Relaxed structures from a DFT study of these cases:
- a 2-atom Ta cluster on a free monolayer of MoS2, with one top S in 16 missing
- a single Ta adatom on a free monolayer of MoS2, with one top S in 16 missing
- a 3-atom Ta cluster on a free monolayer of MoS2, with one top S in 16 missing
- a 4-atom Ta cluster on a free monolayer of MoS2, with one top S in 16 missing
- a 5-atom Ta cluster on a free monolayer of MoS2, with one top S in 16 missing
- a 6-atom Ta cluster on a free monolayer of MoS2, with one top S in 16 missing

They can include metastable forms and reference structures, such as a clean host or a free molecule. Learned potentials proposed many of the starting structures, and made any amorphous part.

A slab (Mo16S31Ta3, net moment 1 μB), relaxed in PBEsol with the first atom held:
50
Lattice="12.6927 0 0 -6.3464 10.9922 0 0 0 21.7" pbc="T T F"
S 1.587 0.916 2.052
S 11.125 1.043 1.91
S 4.742 6.416 1.933
S 8.025 6.414 1.909
S 3.141 9.192 1.934
S 6.382 9.214 1.945
S 4.752 0.944 2.03
S 7.923 0.953 1.998
S 0.043 3.74 1.961
S 3.205 3.683 2.015
S 6.346 3.685 1.998
S 9.543 3.71 1.967
S -1.527 6.459 1.961
S 1.617 6.461 1.989
S 0.005 9.227 2.015
S -3.2 9.209 2.051
Mo 6.395 7.32 3.384
Mo 4.749 10.171 3.386
Mo -0.014 1.925 3.515
Mo 9.537 1.882 3.509
Mo -1.551 4.633 3.513
Mo 1.617 4.632 3.54
Mo 4.79 4.628 3.549
Mo 7.957 4.619 3.509
Mo -3.127 7.317 3.515
Mo 0.032 7.377 3.54
Mo 3.211 7.382 3.514
Mo 1.616 10.127 3.549
Mo 3.183 1.867 3.584
Mo 6.349 1.866 3.564
Mo -4.832 10.066 3.615
Mo -1.579 10.116 3.583
S 11.145 0.93 5.035
S 7.936 6.489 5.034
S 4.761 0.949 5.132
S 1.502 0.986 5.11
S 7.967 0.972 5.086
S 0.015 3.736 5.078
S 3.197 3.724 5.101
S 6.384 3.714 5.085
S 9.546 3.712 5.061
S -1.545 6.437 5.078
S 1.632 6.47 5.074
S 4.831 6.531 5.094
S -3.182 9.1 5.107
S 0.036 9.199 5.101
S 3.283 9.21 5.095
Ta 5.748 8.845 5.499
Ta -4.668 10.156 6.625
Ta 6.369 9.169 7.925

A slab (Mo16S31Ta3, net moment 1 μB), relaxed in rev-vdW-DF2 with the first atom held:
50
Lattice="12.6927 0 0 -6.3464 10.9922 0 0 0 21.7" pbc="T T F"
S 1.587 0.916 2.052
S 11.126 1.034 1.914
S 4.746 6.421 1.937
S 8.018 6.418 1.913
S 3.147 9.191 1.937
S 6.379 9.211 1.945
S 4.754 0.945 2.027
S 7.926 0.953 1.997
S 0.041 3.736 1.964
S 3.204 3.683 2.014
S 6.347 3.687 1.997
S 9.543 3.709 1.971
S -1.531 6.458 1.964
S 1.615 6.46 1.991
S 0.005 9.225 2.014
S -3.201 9.207 2.05
Mo 6.393 7.328 3.414
Mo 4.755 10.164 3.415
Mo -0.012 1.922 3.537
Mo 9.537 1.879 3.532
Mo -1.552 4.631 3.537
Mo 7.956 4.62 3.531
Mo -3.129 7.319 3.537
Mo 3.209 7.381 3.534
Mo 3.185 1.866 3.601
Mo 6.351 1.866 3.583
Mo 1.616 4.63 3.561
Mo 4.791 4.628 3.566
Mo 0.03 7.376 3.56
Mo -4.835 10.065 3.634
Mo -1.578 10.117 3.6
Mo 1.616 10.127 3.566
S 11.146 0.928 5.079
S 7.966 0.97 5.125
S 0.015 3.732 5.12
S 3.198 3.722 5.14
S 6.383 3.713 5.125
S 9.545 3.711 5.103
S -1.548 6.438 5.12
S 1.629 6.469 5.115
S 4.824 6.524 5.14
S 7.936 6.489 5.078
S -3.176 9.105 5.148
S 0.034 9.2 5.14
S 3.274 9.207 5.14
S 4.764 0.949 5.169
S 1.51 0.989 5.151
Ta 5.756 8.85 5.554
Ta -4.667 10.157 6.698
Ta 6.349 9.168 8.009

A slab (Mo16S31Ta4), relaxed in r2SCAN+rVV10 with the first atom held:
51
Lattice="12.6927 0 0 -6.3464 10.9922 0 0 0 21.7" pbc="T T F"
S 1.587 0.916 2.052
S -3.052 9.018 2.006
S 4.803 0.838 2.115
S 7.972 0.823 2.145
S 0.013 3.58 2.133
S 3.196 3.577 2.128
S -1.547 6.292 2.123
S 1.608 6.309 2.128
S 4.732 6.296 2.092
S 7.969 6.286 2.091
S 0.068 9.073 2.121
S 6.349 9.052 2.079
S 11.138 0.793 2.187
S 6.383 3.573 2.15
S 9.53 3.559 2.163
S 3.251 9.068 2.186
Mo -4.657 9.992 3.451
Mo -3.15 7.229 3.633
Mo 6.362 7.204 3.598
Mo -1.547 9.986 3.646
Mo 3.192 1.74 3.662
Mo 6.379 1.738 3.698
Mo 9.529 1.728 3.716
Mo 0.029 1.76 3.696
Mo -1.562 4.481 3.704
Mo 1.605 4.481 3.693
Mo 4.78 4.484 3.686
Mo 7.951 4.506 3.711
Mo 0.027 7.233 3.681
Mo 3.193 7.204 3.695
Mo 1.625 9.993 3.699
Mo 4.872 9.945 3.758
S 1.571 0.676 5.213
S 4.773 0.817 5.221
S 3.192 3.551 5.245
S -1.58 6.334 5.224
S 1.596 6.307 5.247
S 4.809 6.343 5.224
S -3.175 9.062 5.173
S 0.016 9.07 5.228
S 7.949 0.818 5.272
S 11.166 0.832 5.273
S 0.03 3.577 5.262
S 6.361 3.575 5.252
S 9.535 3.582 5.265
S 7.923 6.438 5.274
S 3.2 9.022 5.273
Ta 7.048 8.949 5.694
Ta 4.86 9.999 6.908
Ta -5.605 10.941 7.547
Ta 6.563 8.638 8.333

A slab (Mo16S31Ta4, net moment 2 μB), relaxed in r2SCAN+rVV10 with the first atom held:
51
Lattice="12.6927 0 0 -6.3464 10.9922 0 0 0 21.7" pbc="T T F"
S 1.587 0.916 2.052
S 6.37 3.666 1.95
S 4.671 6.412 1.882
S 8.068 6.412 1.883
S 4.795 0.902 1.993
S 7.945 0.903 1.994
S 0.023 3.681 2.031
S 3.172 3.683 1.972
S 9.567 3.684 1.972
S -1.541 6.443 2.022
S 1.587 6.442 2.021
S 6.37 9.21 1.989
S 11.152 0.917 2.053
S -3.17 9.209 2.06
S 0.023 9.183 2.056
S 3.217 9.209 2.06
Mo 6.369 7.257 3.299
Mo 3.244 1.862 3.535
Mo 6.37 1.85 3.543
Mo 9.495 1.863 3.535
Mo 4.784 4.605 3.496
Mo 7.955 4.606 3.497
Mo 0.024 1.863 3.57
Mo -1.575 4.606 3.571
Mo 1.621 4.606 3.57
Mo 0.023 7.349 3.599
Mo -3.146 7.353 3.555
Mo 3.192 7.353 3.554
Mo -4.8 10.068 3.622
Mo -1.569 10.116 3.602
Mo 1.616 10.116 3.602
Mo 4.846 10.067 3.622
S 4.838 6.476 5.039
S 7.9 6.477 5.039
S 4.8 0.961 5.128
S 7.939 0.961 5.128
S 3.24 3.702 5.089
S 6.369 3.707 5.057
S 9.499 3.703 5.09
S -1.581 6.433 5.131
S 1.627 6.433 5.13
S 1.727 1.02 5.199
S 11.012 1.02 5.199
S 0.023 3.709 5.18
S -3.218 9.184 5.194
S 0.023 9.188 5.154
S 3.266 9.183 5.195
Ta 6.367 8.515 5.621
Ta 0.024 1.621 6.703
Ta -4.967 10.344 6.797
Ta 5.009 10.346 6.798

A slab (Mo16S31Ta4), relaxed in r2SCAN+rVV10 with the first atom held:
51
Lattice="12.6927 0 0 -6.3464 10.9922 0 0 0 21.7" pbc="T T F"
S 1.587 0.916 2.052
S 4.81 0.812 2.134
S 3.212 3.574 2.149
S 1.574 6.272 2.131
S -3.058 8.961 2.052
S 0.057 9.04 2.15
S 7.971 0.803 2.196
S 11.108 0.77 2.22
S -0.012 3.541 2.174
S 9.521 3.533 2.217
S 6.382 3.554 2.196
S -1.585 6.265 2.174
S 4.797 6.313 2.192
S 7.921 6.288 2.22
S 3.222 9.043 2.192
S 6.359 9.034 2.158
Mo -4.635 10.015 3.459
Mo 0.008 1.7 3.717
Mo 3.203 1.72 3.671
Mo 6.366 1.711 3.738
Mo -1.58 4.451 3.75
Mo 1.595 4.452 3.708
Mo 4.784 4.459 3.737
Mo -3.17 7.203 3.717
Mo 0.009 7.2 3.708
Mo 3.147 7.18 3.693
Mo -1.553 9.959 3.671
Mo 1.61 9.958 3.738
Mo 9.534 1.707 3.777
Mo 7.947 4.456 3.777
Mo 6.364 7.26 3.772
Mo 4.826 9.927 3.772
S 1.606 0.738 5.203
S 4.761 0.784 5.248
S -3.202 9.067 5.204
S 7.94 0.784 5.31
S 0.024 3.53 5.276
S 3.18 3.523 5.26
S 6.35 3.537 5.31
S 9.543 3.545 5.333
S -1.576 6.302 5.276
S 1.571 6.27 5.263
S 4.707 6.318 5.276
S -0.003 9.038 5.26
S 3.183 8.963 5.276
S 11.153 0.73 5.359
S 7.908 6.347 5.361
Ta 7.066 9.438 5.884
Ta 6.105 7.334 7.029
Ta 4.759 9.673 7.025
Ta 6.723 9.249 8.619

A slab (Mo16S31Ta4), relaxed in r2SCAN+rVV10 with the first atom held:
51
Lattice="12.6927 0 0 -6.3464 10.9922 0 0 0 21.7" pbc="T T F"
S 1.587 0.916 2.052
S 6.404 9.117 1.927
S 4.769 6.297 2.021
S 6.522 3.495 2.119
S 8.167 6.23 2.059
S -2.952 9.003 2.071
S 4.91 0.771 2.167
S 8.039 0.786 2.236
S 11.181 0.788 2.219
S 3.171 3.568 2.17
S 0.103 9.027 2.245
S 9.642 3.525 2.274
S 0.123 3.618 2.318
S -1.437 6.295 2.261
S 3.289 8.999 2.347
S 1.756 6.286 2.365
Mo 6.497 7.237 3.379
Mo -4.619 9.955 3.446
Mo 3.272 1.682 3.626
Mo 4.888 4.436 3.552
Mo 6.436 1.732 3.749
Mo 7.989 4.503 3.705
Mo -3.112 7.246 3.697
Mo 5.001 9.879 3.73
Mo 0.07 1.714 3.756
Mo 9.611 1.676 3.821
Mo -1.506 4.502 3.844
Mo 0.085 7.241 3.846
Mo 3.494 7.157 3.829
Mo -1.521 9.966 3.764
Mo 1.652 9.968 3.772
Mo 1.762 4.427 3.91
S 1.65 0.676 5.143
S 11.244 0.685 5.317
S 4.813 0.862 5.325
S 9.54 3.574 5.324
S -3.248 9.043 5.278
S 8.019 0.78 5.353
S 0.073 3.539 5.401
S -1.571 6.354 5.35
S 1.769 6.402 5.382
Ta 6.875 8.743 5.438
S 0.086 9.084 5.36
S 6.303 3.645 5.451
S 7.749 6.423 5.493
Ta 5.347 6.008 5.6
Ta 3.897 3.121 5.933
S 4.494 8.429 5.855
Ta 1.913 4.391 6.836
S 4.094 5.239 7.509
S 2.356 2.33 7.729

A slab (Mo16S31Ta4), relaxed in PBEsol with the first atom held:
51
Lattice="12.6927 0 0 -6.3464 10.9922 0 0 0 21.7" pbc="T T F"
S 1.587 0.916 2.052
S 4.657 6.407 1.871
S 8.08 6.407 1.87
S 4.799 0.895 1.989
S 7.937 0.894 1.989
S 11.149 0.912 2.05
S 0.021 3.682 2.027
S 3.17 3.684 1.966
S 6.368 3.659 1.95
S 9.566 3.683 1.966
S -1.541 6.438 2.015
S 1.585 6.438 2.015
S 6.369 9.209 1.983
S -3.168 9.207 2.056
S 0.021 9.181 2.058
S 3.211 9.206 2.056
Mo 6.369 7.247 3.269
Mo 6.368 1.844 3.537
Mo 3.243 1.854 3.52
Mo 9.494 1.853 3.519
Mo 4.78 4.605 3.485
Mo 7.956 4.604 3.484
Mo -3.139 7.349 3.543
Mo 3.183 7.349 3.543
Mo 0.021 1.864 3.567
Mo -1.579 4.601 3.557
Mo 1.622 4.601 3.557
Mo 0.022 7.342 3.588
Mo -4.786 10.058 3.607
Mo -1.572 10.111 3.596
Mo 1.616 10.111 3.595
Mo 4.83 10.057 3.607
S 6.368 3.707 5.036
S 4.841 6.482 5.012
S 7.897 6.481 5.011
S 4.795 0.958 5.115
S 7.942 0.958 5.114
S 0.021 3.694 5.135
S 3.239 3.696 5.069
S 9.497 3.695 5.068
S -1.581 6.425 5.112
S 1.624 6.425 5.112
S 0.022 9.183 5.136
S 1.733 1.016 5.162
S 11.002 1.016 5.162
S -3.218 9.175 5.181
S 3.261 9.175 5.181
Ta 6.369 8.487 5.58
Ta 0.021 1.587 6.646
Ta -4.957 10.333 6.739
Ta 5.002 10.333 6.738

A slab (Mo16S31Ta4), relaxed in rev-vdW-DF2 with the first atom held:
51
Lattice="12.6927 0 0 -6.3464 10.9922 0 0 0 21.7" pbc="T T F"
S 1.587 0.916 2.052
S 6.371 3.663 1.94
S 4.67 6.411 1.863
S 8.072 6.411 1.863
S 4.796 0.902 1.98
S 7.945 0.902 1.98
S 0.024 3.679 2.017
S 3.173 3.681 1.959
S 9.568 3.68 1.958
S -1.539 6.439 2.003
S 1.588 6.439 2.003
S -3.171 9.209 2.048
S 0.024 9.183 2.043
S 3.219 9.209 2.048
S 6.371 9.205 1.984
S 11.154 0.914 2.052
Mo 6.371 7.249 3.293
Mo 6.371 1.847 3.546
Mo 3.244 1.855 3.537
Mo 9.498 1.854 3.537
Mo 4.783 4.606 3.495
Mo 7.959 4.606 3.495
Mo 0.024 1.868 3.586
Mo -1.575 4.603 3.565
Mo 1.624 4.602 3.565
Mo -3.137 7.349 3.551
Mo 0.024 7.344 3.595
Mo 3.186 7.349 3.551
Mo -4.787 10.058 3.628
Mo -1.569 10.114 3.601
Mo 1.618 10.114 3.601
Mo 4.836 10.057 3.629
S 4.801 0.957 5.146
S 7.94 0.957 5.146
S 3.242 3.702 5.101
S 6.371 3.709 5.067
S 9.5 3.701 5.1
S -1.578 6.427 5.141
S 1.626 6.427 5.141
S 4.834 6.477 5.05
S 7.907 6.477 5.05
S 1.736 1.02 5.212
S 11.006 1.019 5.212
S 0.024 3.709 5.166
S -3.202 9.174 5.211
S 0.024 9.185 5.162
S 3.25 9.174 5.211
Ta 6.371 8.505 5.615
Ta 0.024 1.594 6.726
Ta -4.948 10.334 6.811
Ta 4.996 10.334 6.811

A slab (Mo16S31Ta4), relaxed in PBEsol with the first atom held:
51
Lattice="12.6927 0 0 -6.3464 10.9922 0 0 0 21.7" pbc="T T F"
S 1.587 0.916 2.052
S 4.801 0.835 2.126
S -0.023 3.557 2.146
S 3.206 3.592 2.13
S -1.6 6.289 2.146
S 1.556 6.29 2.095
S -3.082 9.003 2.052
S 0.044 9.068 2.13
S 7.962 0.828 2.185
S 11.098 0.783 2.21
S 9.503 3.55 2.203
S 6.375 3.577 2.185
S 4.808 6.339 2.182
S 7.904 6.314 2.21
S 3.224 9.081 2.182
S 6.34 9.052 2.153
Mo -4.68 10.018 3.48
Mo 3.124 7.195 3.65
Mo 0 1.722 3.691
Mo 3.197 1.742 3.653
Mo 6.358 1.734 3.718
Mo -1.589 4.474 3.716
Mo 1.584 4.475 3.671
Mo 4.773 4.484 3.713
Mo -3.178 7.226 3.691
Mo -0.002 7.221 3.671
Mo -1.562 9.985 3.653
Mo 1.6 9.979 3.713
Mo 9.526 1.726 3.761
Mo 7.935 4.482 3.761
Mo 6.37 7.292 3.76
Mo 4.831 9.957 3.76
S 1.595 0.782 5.187
S 4.753 0.808 5.226
S 0.015 3.559 5.233
S 3.166 3.554 5.225
S -1.579 6.321 5.234
S 1.557 6.29 5.219
S 4.686 6.355 5.237
S 3.178 8.968 5.237
S -3.195 9.077 5.187
S -0.008 9.052 5.225
S 7.929 0.801 5.282
S 11.159 0.759 5.336
S 6.336 3.561 5.282
S 9.54 3.571 5.298
S 7.915 6.379 5.335
Ta -5.506 9.542 5.971
Ta 6.094 7.354 6.947
Ta 4.746 9.687 6.947
Ta 6.756 9.291 8.502

A slab (Mo16S31Ta4), relaxed in rev-vdW-DF2 with the first atom held:
51
Lattice="12.6927 0 0 -6.3464 10.9922 0 0 0 21.7" pbc="T T F"
S 1.587 0.916 2.052
S 4.797 0.846 2.121
S -0.021 3.571 2.144
S 3.203 3.603 2.127
S -1.599 6.304 2.144
S 1.563 6.308 2.097
S -3.094 9.024 2.052
S 0.041 9.081 2.126
S 6.343 9.067 2.149
S 7.959 0.84 2.176
S 11.1 0.796 2.203
S 6.372 3.588 2.177
S 9.506 3.565 2.195
S 7.904 6.33 2.203
S 4.805 6.353 2.18
S 3.223 9.092 2.18
Mo -4.689 10.026 3.512
Mo 0 1.734 3.705
Mo 6.356 1.747 3.731
Mo 3.195 1.753 3.669
Mo -1.589 4.487 3.732
Mo 1.585 4.489 3.689
Mo 4.772 4.494 3.726
Mo -3.18 7.24 3.705
Mo -0.001 7.236 3.689
Mo 3.129 7.212 3.673
Mo -1.565 9.998 3.669
Mo 1.597 9.994 3.726
Mo 9.524 1.74 3.77
Mo 7.934 4.494 3.771
Mo 6.37 7.309 3.778
Mo 4.833 9.97 3.778
S 1.593 0.803 5.229
S -3.19 9.086 5.23
S 4.752 0.821 5.261
S 7.929 0.816 5.315
S 0.014 3.571 5.27
S 3.167 3.566 5.262
S 6.337 3.574 5.315
S 9.537 3.583 5.33
S -1.581 6.335 5.27
S 1.558 6.305 5.259
S 4.692 6.36 5.275
S 3.173 8.992 5.275
S -0.009 9.068 5.262
S 11.152 0.781 5.367
S 7.918 6.382 5.368
Ta 7.177 9.549 6.036
Ta 6.088 7.362 7.028
Ta 4.739 9.698 7.028
Ta 6.773 9.315 8.587

A slab (Mo16S31Ta5, net moment 1 μB), relaxed in r2SCAN+rVV10 with the first atom held:
52
Lattice="12.6927 0 0 -6.3464 10.9922 0 0 0 21.7" pbc="T T F"
S 1.587 0.916 2.052
S -0.012 3.604 2.027
S 7.991 6.327 1.977
S -1.55 6.357 2.017
S 1.551 6.365 2.033
S -3.136 9.128 2.01
S 11.104 0.808 2.14
S 4.739 0.89 2.132
S 7.905 0.871 2.099
S 3.172 3.59 2.096
S 6.318 3.608 2.086
S 9.502 3.58 2.056
S 4.73 6.35 2.115
S 6.306 9.131 2.06
S -0.014 9.155 2.093
S 3.21 9.104 2.174
Mo -3.14 7.278 3.542
Mo 6.459 7.285 3.542
Mo -4.765 10.026 3.521
Mo 0.015 1.804 3.62
Mo 9.486 1.776 3.645
Mo -1.591 4.521 3.589
Mo 1.544 4.531 3.589
Mo 4.725 4.532 3.629
Mo 7.937 4.541 3.606
Mo 3.094 7.188 3.62
Mo -0.015 7.299 3.611
Mo 3.143 1.778 3.683
Mo 6.334 1.794 3.675
Mo -1.622 10.039 3.66
Mo 1.554 10.051 3.666
Mo 4.836 9.976 3.753
S -1.599 6.361 5.13
S 8.049 6.407 5.128
S 1.506 0.767 5.193
S 4.737 0.869 5.225
S 7.919 0.88 5.233
S 11.131 0.932 5.189
S -0.018 3.633 5.159
S 9.511 3.635 5.166
S 6.332 3.674 5.188
S 1.526 6.327 5.178
S 3.102 9.03 5.222
S -3.296 9.072 5.182
S -0.034 9.113 5.21
S 3.131 3.671 5.267
S 5.365 6.824 5.573
Ta 6.735 8.933 5.785
Ta 3.509 5.949 6.466
Ta 4.689 10.107 6.815
Ta 2.741 8.272 7.457
Ta 5.13 7.706 7.79

A slab (Mo16S31Ta5, net moment 1 μB), relaxed in r2SCAN+rVV10 with the first atom held:
52
Lattice="12.6927 0 0 -6.3464 10.9922 0 0 0 21.7" pbc="T T F"
S 1.587 0.916 2.052
S 8.012 6.357 1.928
S 3.071 9.111 1.901
S 6.342 9.127 1.889
S 4.771 0.918 2.048
S 7.942 0.93 2.021
S 11.152 1.004 1.98
S 0.012 3.735 2.003
S 3.188 3.678 2.039
S 6.34 3.66 2.04
S 9.524 3.654 2.029
S -1.573 6.424 1.998
S 1.568 6.403 2.003
S 4.721 6.356 1.954
S -3.206 9.175 2.039
S -0.039 9.187 2.03
Mo 6.376 7.28 3.391
Mo 4.698 10.038 3.353
Mo -3.182 7.313 3.538
Mo 3.17 7.33 3.521
Mo 6.371 1.833 3.598
Mo 9.536 1.829 3.585
Mo 3.211 1.869 3.581
Mo 0.029 1.951 3.56
Mo -1.599 4.61 3.572
Mo 1.593 4.592 3.584
Mo 4.778 4.592 3.605
Mo 7.944 4.584 3.574
Mo -0.004 7.34 3.569
Mo -4.881 9.999 3.572
Mo -1.621 10.089 3.608
Mo 1.587 10.086 3.556
S 11.197 0.739 5.068
S 1.575 0.861 5.056
S 7.967 0.907 5.144
S 6.372 3.672 5.147
S 9.53 3.664 5.143
S -1.603 6.444 5.118
S 1.609 6.448 5.11
S 4.82 6.526 5.126
S 7.903 6.478 5.082
S 0.004 9.168 5.127
S 3.254 9.156 5.088
S 4.773 0.917 5.187
S -0.028 3.796 5.214
S -3.269 9.123 5.174
S 3.187 3.72 5.276
Ta 5.793 8.905 5.512
Ta 2.929 1.747 6.721
Ta -4.916 10.251 6.75
Ta 0.4 1.958 6.762
Ta 5.332 10.854 7.292

A slab (Mo16S31Ta5, net moment 3 μB), relaxed in r2SCAN+rVV10 with the first atom held:
52
Lattice="12.6927 0 0 -6.3464 10.9922 0 0 0 21.7" pbc="T T F"
S 1.587 0.916 2.052
S 4.664 6.392 1.921
S 8.048 6.372 1.893
S 6.362 3.646 2.003
S 0.017 3.695 2.018
S 3.173 3.679 2.014
S 9.548 3.66 2.005
S -1.539 6.416 2.022
S 1.59 6.439 2.038
S -3.15 9.182 2.045
S 6.331 9.181 1.981
S 4.778 0.911 2.059
S 7.923 0.908 2.053
S 11.134 0.901 2.084
S 0.027 9.184 2.076
S 3.193 9.203 2.092
Mo 6.373 7.246 3.32
Mo 4.792 4.59 3.541
Mo 7.945 4.594 3.54
Mo -3.157 7.323 3.543
Mo 0.013 1.894 3.574
Mo 3.209 1.874 3.561
Mo 6.351 1.857 3.612
Mo 9.497 1.851 3.575
Mo -1.585 4.587 3.583
Mo 1.603 4.599 3.581
Mo 0.014 7.34 3.608
Mo 3.178 7.357 3.59
Mo -4.805 10.002 3.588
Mo 4.825 10.036 3.649
Mo -1.575 10.083 3.624
Mo 1.604 10.106 3.646
S 1.634 0.887 5.071
S 6.365 3.709 5.124
S 9.501 3.695 5.126
S -1.594 6.419 5.13
S 1.605 6.432 5.145
S 4.837 6.483 5.073
S 7.902 6.491 5.059
S 4.754 0.909 5.248
S 7.941 0.954 5.179
S 11.056 1.004 5.217
S 0.02 3.721 5.194
S 3.209 3.765 5.229
S -3.228 9.131 5.177
S 0.013 9.162 5.182
S 3.267 9.183 5.243
Ta 6.291 8.489 5.649
Ta 0.207 1.661 6.741
Ta 2.953 1.86 6.67
Ta -4.847 10.263 6.766
Ta 5.145 10.367 6.878

A slab (Mo16S31Ta5, net moment 1 μB), relaxed in r2SCAN+rVV10 with the first atom held:
52
Lattice="12.6927 0 0 -6.3464 10.9922 0 0 0 21.7" pbc="T T F"
S 1.587 0.916 2.052
S -0.007 3.6 2.036
S 7.993 6.321 1.969
S -1.55 6.352 2.014
S 1.554 6.363 2.037
S -3.125 9.132 2.004
S 11.106 0.806 2.146
S 4.744 0.886 2.126
S 7.92 0.861 2.106
S 3.174 3.594 2.099
S 6.329 3.607 2.085
S 9.505 3.578 2.062
S 4.721 6.338 2.103
S 6.313 9.131 2.06
S 0 9.158 2.095
S 3.226 9.106 2.189
Mo -3.14 7.283 3.534
Mo 6.451 7.273 3.519
Mo -4.747 10.016 3.519
Mo 0.012 1.798 3.626
Mo -1.589 4.521 3.593
Mo 1.55 4.531 3.599
Mo 4.737 4.528 3.628
Mo 7.94 4.541 3.61
Mo 3.102 7.184 3.623
Mo -0.019 7.302 3.607
Mo 3.148 1.779 3.678
Mo 6.341 1.789 3.67
Mo 9.492 1.775 3.653
Mo -1.613 10.038 3.66
Mo 1.566 10.046 3.676
Mo 4.853 9.982 3.761
S -1.604 6.366 5.127
S 8.039 6.424 5.125
S 1.521 0.772 5.184
S 4.744 0.871 5.22
S 7.921 0.88 5.237
S 11.133 0.937 5.206
S -0.016 3.631 5.164
S 9.516 3.637 5.171
S 6.34 3.661 5.189
S 1.513 6.333 5.166
S 3.126 9.022 5.24
S -3.287 9.068 5.183
S -0.031 9.11 5.211
S 3.146 3.659 5.274
S 5.34 6.776 5.543
Ta 6.772 8.867 5.77
Ta 3.47 5.961 6.456
Ta 4.776 10.082 6.809
Ta 2.816 8.306 7.5
Ta 5.181 7.642 7.776

A slab (Mo16S31Ta5, net moment 1 μB), relaxed in r2SCAN+rVV10 with the first atom held:
52
Lattice="12.6927 0 0 -6.3464 10.9922 0 0 0 21.7" pbc="T T F"
S 1.587 0.916 2.052
S -3.075 9.057 2.037
S 4.791 0.841 2.123
S 7.966 0.835 2.145
S 0.006 3.599 2.134
S 3.181 3.587 2.118
S 6.366 3.572 2.114
S 9.55 3.564 2.138
S -1.571 6.336 2.143
S 1.579 6.336 2.126
S 4.722 6.312 2.084
S 7.978 6.316 2.067
S 0.047 9.093 2.144
S 6.359 9.096 2.072
S 11.134 0.806 2.175
S 3.232 9.095 2.173
Mo -4.678 10.019 3.496
Mo 6.369 7.246 3.564
Mo -3.19 7.283 3.647
Mo 9.53 1.744 3.71
Mo 0.03 1.764 3.685
Mo 3.184 1.751 3.663
Mo 6.369 1.754 3.693
Mo -1.577 4.502 3.697
Mo 1.599 4.506 3.687
Mo 4.777 4.486 3.661
Mo 7.946 4.498 3.652
Mo 3.171 7.232 3.68
Mo 0.015 7.257 3.698
Mo -1.565 10.005 3.672
Mo 1.621 10.017 3.709
Mo 4.864 9.953 3.735
S 1.577 0.752 5.185
S 4.767 0.845 5.228
S 0.02 3.593 5.245
S 3.193 3.576 5.231
S 6.366 3.599 5.23
S 9.518 3.604 5.246
S -1.612 6.359 5.227
S 4.83 6.383 5.175
S -3.222 9.105 5.226
S 0.013 9.093 5.247
S 7.947 0.845 5.272
S 11.167 0.826 5.271
S 1.595 6.326 5.251
S 7.85 6.393 5.274
S 3.232 9.046 5.26
Ta 7.048 8.834 5.833
Ta 4.794 9.903 6.932
Ta 4.981 7.374 7.49
Ta 7.436 6.922 7.646
Ta 6.569 9.131 8.575

A slab (Mo16S31Ta5, net moment 1 μB), relaxed in r2SCAN+rVV10 with the first atom held:
52
Lattice="12.6927 0 0 -6.3464 10.9922 0 0 0 21.7" pbc="T T F"
S 1.587 0.916 2.052
S 4.659 6.399 1.866
S 8.084 6.444 1.929
S 4.797 0.948 2.005
S 7.979 0.953 2.027
S 11.152 0.968 2.046
S 0.024 3.726 2.004
S 3.172 3.671 1.973
S 6.392 3.688 1.964
S 9.577 3.696 1.999
S -1.543 6.485 2.031
S 1.595 6.483 2.015
S 0.036 9.223 2.045
S 3.216 9.241 2.042
S 6.357 9.219 2.008
S -3.16 9.231 2.07
Mo 6.328 7.242 3.296
Mo 4.779 4.601 3.492
Mo 7.981 4.623 3.514
Mo 3.211 7.385 3.537
Mo 0.027 1.917 3.579
Mo 3.219 1.862 3.551
Mo 6.38 1.883 3.559
Mo 9.547 1.891 3.584
Mo -1.554 4.642 3.573
Mo 1.616 4.634 3.552
Mo -3.121 7.399 3.586
Mo 0.031 7.393 3.596
Mo -4.782 10.072 3.632
Mo 1.623 10.136 3.602
Mo 4.812 10.125 3.602
Mo -1.545 10.154 3.594
S 4.793 6.436 5.036
S 1.609 1.012 5.14
S 4.799 0.993 5.133
S 7.958 0.984 5.139
S 3.218 3.71 5.084
S 6.377 3.732 5.072
S 9.531 3.741 5.119
S 0.04 3.753 5.126
S -1.554 6.466 5.148
S 1.641 6.466 5.11
S 7.913 6.513 5.104
S 11.163 1.027 5.17
S -3.158 9.244 5.198
S 0.037 9.222 5.158
S 3.276 9.233 5.199
Ta 6.185 8.42 5.641
Ta -4.909 10.165 6.819
Ta 4.956 10.279 6.898
Ta 8.164 7.707 7.355
Ta 6.257 8.735 8.494

A slab (Mo16S31Ta5, net moment 1 μB), relaxed in r2SCAN+rVV10 with the first atom held:
52
Lattice="12.6927 0 0 -6.3464 10.9922 0 0 0 21.7" pbc="T T F"
S 1.587 0.916 2.052
S 3.186 3.663 2.041
S 4.729 6.345 2.01
S 8.01 6.324 2.038
S -3.081 9.075 1.993
S 6.326 9.113 2.017
S 4.834 0.855 2.053
S 7.977 0.865 2.122
S 6.401 3.602 2.096
S 9.567 3.597 2.132
S -1.546 6.322 2.117
S 1.595 6.354 2.088
S 0.063 9.114 2.108
S 11.216 0.831 2.228
S 0.035 3.543 2.196
S 3.258 9.143 2.169
Mo 3.226 1.808 3.54
Mo 6.357 7.248 3.489
Mo -4.722 10.015 3.47
Mo 4.795 4.538 3.612
Mo 3.199 7.249 3.634
Mo -3.152 7.29 3.61
Mo -1.567 10.028 3.608
Mo 6.372 1.788 3.667
Mo 9.525 1.783 3.69
Mo -1.566 4.51 3.706
Mo 1.639 4.537 3.663
Mo 7.958 4.535 3.664
Mo 0.031 7.274 3.661
Mo 4.932 9.974 3.74
Mo 1.623 10.052 3.685
Mo 0.143 1.7 3.778
S 4.716 0.853 5.21
S 7.94 0.874 5.247
S 3.217 3.585 5.171
S 6.354 3.632 5.198
S 9.525 3.623 5.245
S -1.582 6.386 5.204
S 1.62 6.366 5.212
S 4.83 6.414 5.162
S 7.919 6.448 5.204
S 0.004 9.12 5.198
S 3.237 9.056 5.239
S -3.227 9.163 5.213
S 11.102 0.905 5.324
S 0.075 3.611 5.282
Ta 6.957 8.783 5.712
Ta 2.212 0.472 5.795
Ta 4.853 10.05 6.818
Ta 0.055 1.615 6.905
Ta -5.504 10.403 7.787
S 2.169 1.677 8.017
